Relaxed point defects in ZrAl (P63/mmc)

Each is one defect in a periodic cell, named by the atoms that it adds and removes. Nearby atoms may have rearranged, and its site needn't be the most stable one. Unless it was free, the lattice is the bulk crystal's, which may come from another functional.

One Zr vacancy (Al60Zr59, net moment 1.8 μB), relaxed in r2SCAN:
119
Lattice="-8.1032 -4.6784 0 8.1032 -4.6784 0 0 0 30.2212" pbc="T T T"
Al 0 -9.345 0.044
Al -2.691 -4.684 0.044
Al 2.691 -4.684 0.044
Zr -2.701 -1.559 0.541
Zr 2.701 -1.559 0.541
Zr 0 -6.238 0.596
Al -4.077 -3.884 2.235
Al 4.077 -3.884 2.235
Al 0 -1.588 2.235
Al -1.349 -8.535 2.267
Al 1.349 -8.535 2.267
Al -2.664 -6.257 2.267
Al 2.664 -6.257 2.267
Al -1.315 -3.921 2.267
Al 1.315 -3.921 2.267
Zr -2.701 -1.559 3.553
Zr 2.701 -1.559 3.553
Zr 0 -6.238 3.89
Zr -2.729 -4.662 4.866
Zr 2.729 -4.662 4.866
Zr -5.38 -3.132 4.904
Zr 0 -3.093 4.904
Zr 5.38 -3.132 4.904
Zr 0 -0.033 4.866
Zr -2.701 -1.559 6.158
Zr 2.701 -1.559 6.158
Al -2.735 -6.235 7.53
Al 2.735 -6.235 7.53
Al -6.738 -3.929 7.53
Al -1.37 -3.871 7.53
Al 1.37 -3.871 7.53
Al 6.738 -3.929 7.53
Al -4.05 -3.899 7.553
Al 4.05 -3.899 7.553
Al 0 -1.558 7.553
Zr 0 -6.238 8.53
Zr -2.701 -1.559 8.968
Zr 2.701 -1.559 8.968
Zr 0 -9.336 10.203
Zr -2.68 -7.785 10.169
Zr 2.68 -7.785 10.169
Zr -2.683 -4.689 10.203
Zr 2.683 -4.689 10.203
Zr 0 -3.143 10.169
Zr 0 -6.238 11.43
Zr -2.701 -1.559 11.54
Zr 2.701 -1.559 11.54
Al -1.361 -8.553 12.854
Al 1.361 -8.553 12.854
Al -2.685 -6.259 12.854
Al 2.685 -6.259 12.854
Al -4.072 -3.887 12.864
Al -1.324 -3.902 12.854
Al 1.324 -3.902 12.854
Al 4.072 -3.887 12.864
Al 0 -1.583 12.864
Zr 0 -6.238 14.547
Zr -2.701 -1.559 14.551
Zr 2.701 -1.559 14.551
Al 0 -9.351 15.072
Al -2.696 -4.681 15.072
Al 2.696 -4.681 15.072
Zr -5.402 -3.119 15.591
Zr 0 -3.119 15.591
Zr 5.402 -3.119 15.591
Al 0 -7.774 17.288
Al -4.07 -5.469 17.287
Al -1.33 -5.47 17.288
Al 1.33 -5.47 17.288
Al 4.07 -5.469 17.287
Al -2.701 -3.098 17.287
Al 2.701 -3.098 17.287
Al -1.369 -0.79 17.287
Al 1.369 -0.79 17.287
Zr -5.402 -3.119 18.639
Zr 0 -3.118 18.639
Zr 5.402 -3.119 18.639
Zr -2.702 -4.678 19.942
Zr 2.702 -4.678 19.942
Zr 0 -0.001 19.942
Zr 0 -6.238 19.976
Zr -2.701 -1.559 19.977
Zr 2.701 -1.559 19.977
Zr -5.402 -3.119 21.253
Zr 0 -3.118 21.253
Zr 5.402 -3.119 21.253
Al 0 -7.799 22.669
Al -4.051 -5.457 22.668
Al -1.352 -5.457 22.669
Al 1.352 -5.457 22.669
Al 4.051 -5.457 22.668
Al -2.701 -3.12 22.668
Al 2.701 -3.12 22.668
Al -1.35 -0.779 22.668
Al 1.35 -0.779 22.668
Zr -5.402 -3.119 24.083
Zr 0 -3.119 24.083
Zr 5.402 -3.119 24.083
Zr 0 -6.238 25.361
Zr -2.702 -4.678 25.395
Zr 2.702 -4.678 25.395
Zr -2.701 -1.559 25.359
Zr 2.701 -1.559 25.359
Zr 0 -0.001 25.395
Zr -5.401 -3.12 26.697
Zr 0 -3.117 26.697
Zr 5.401 -3.12 26.697
Al -6.734 -5.467 28.048
Al -4.069 -5.47 28.048
Al 4.069 -5.47 28.048
Al 6.734 -5.467 28.048
Al -2.7 -3.098 28.048
Al 2.7 -3.098 28.048
Al 0 -7.772 28.05
Al -1.329 -5.471 28.05
Al 1.329 -5.471 28.05
Zr -2.7 -7.797 29.751
Zr 2.7 -7.797 29.751
Zr 0 -3.12 29.751

One Al vacancy (Al59Zr60, net moment 1.8 μB), relaxed in r2SCAN:
119
Lattice="-8.1032 -4.6784 0 8.1032 -4.6784 0 0 0 30.2212" pbc="T T T"
Al -2.701 -4.678 0
Al 2.701 -4.678 0
Zr 0 -6.194 0.53
Zr -2.739 -1.582 0.53
Zr 2.739 -1.582 0.53
Al -6.756 -3.9 2.082
Al 6.756 -3.9 2.082
Al 0 -1.556 2.082
Al -2.694 -6.267 2.196
Al 2.694 -6.267 2.196
Al -4.08 -3.89 2.196
Al -1.329 -3.878 2.196
Al 1.329 -3.878 2.196
Al 4.08 -3.89 2.196
Zr 0 -6.253 3.509
Zr -2.688 -1.552 3.509
Zr 2.688 -1.552 3.509
Zr -2.701 -4.678 4.822
Zr 2.701 -4.678 4.822
Zr -5.411 -3.124 4.844
Zr 0 -3.108 4.844
Zr 5.411 -3.124 4.844
Zr 0 0 4.806
Zr 0 -6.24 6.114
Zr -2.699 -1.558 6.114
Zr 2.699 -1.558 6.114
Al -2.701 -6.237 7.533
Al 2.701 -6.237 7.533
Al -6.755 -3.9 7.534
Al -4.051 -3.899 7.533
Al -1.351 -3.899 7.533
Al 1.351 -3.899 7.533
Al 4.051 -3.899 7.533
Al 6.755 -3.9 7.534
Al 0 -1.557 7.534
Zr 0 -6.239 8.939
Zr -2.7 -1.559 8.939
Zr 2.7 -1.559 8.939
Zr -5.402 -3.119 10.218
Zr 0 -3.12 10.218
Zr 5.402 -3.119 10.218
Zr -2.701 -4.678 10.253
Zr 2.701 -4.678 10.253
Zr 0 0 10.253
Zr 0 -6.237 11.553
Zr -2.702 -1.56 11.553
Zr 2.702 -1.56 11.553
Al -2.701 -6.26 12.901
Al 2.701 -6.26 12.901
Al -6.734 -3.888 12.9
Al -4.071 -3.888 12.901
Al -1.332 -3.887 12.901
Al 1.332 -3.887 12.901
Al 4.071 -3.888 12.901
Al 6.734 -3.888 12.9
Al 0 -1.581 12.9
Zr 0 -6.238 14.592
Zr -2.701 -1.559 14.592
Zr 2.701 -1.559 14.592
Al -2.701 -4.678 15.111
Al 2.701 -4.678 15.111
Al 0 0 15.111
Zr -5.402 -3.119 15.63
Zr 0 -3.119 15.63
Zr 5.402 -3.119 15.63
Al 0 -7.776 17.321
Al -4.071 -5.469 17.32
Al -1.332 -5.47 17.32
Al 1.332 -5.47 17.32
Al 4.071 -5.469 17.32
Al -2.701 -3.097 17.32
Al 2.701 -3.097 17.32
Al -1.369 -0.791 17.321
Al 1.369 -0.791 17.321
Zr -5.402 -3.119 18.668
Zr 0 -3.119 18.668
Zr 5.402 -3.119 18.668
Zr 0 -6.237 20.003
Zr -2.701 -4.678 19.969
Zr 2.701 -4.678 19.969
Zr -2.702 -1.56 20.003
Zr 2.702 -1.56 20.003
Zr 0 0 19.968
Zr -5.403 -3.12 21.282
Zr 0 -3.118 21.282
Zr 5.403 -3.12 21.282
Al 0 -7.799 22.687
Al -4.051 -5.458 22.688
Al -1.351 -5.457 22.688
Al 1.351 -5.457 22.688
Al 4.051 -5.458 22.688
Al -2.701 -3.12 22.688
Al 2.701 -3.12 22.688
Al -1.349 -0.779 22.687
Al 1.349 -0.779 22.687
Zr -5.404 -3.12 24.108
Zr 0 -3.117 24.108
Zr 5.404 -3.12 24.108
Zr 0 -6.249 25.377
Zr -2.701 -4.678 25.399
Zr 2.701 -4.678 25.399
Zr -2.692 -1.554 25.377
Zr 2.692 -1.554 25.377
Zr 0 0 25.415
Zr -5.416 -3.127 26.712
Zr 0 -3.103 26.712
Zr 5.416 -3.127 26.712
Al -4.08 -5.467 28.026
Al -1.329 -5.479 28.026
Al 1.329 -5.479 28.026
Al 4.08 -5.467 28.026
Al -2.694 -3.09 28.026
Al 2.694 -3.09 28.026
Al 0 -7.801 28.139
Al -1.348 -0.778 28.139
Al 1.348 -0.778 28.139
Zr 0 -3.163 29.691
Zr -5.364 -3.097 29.691
Zr 5.364 -3.097 29.691
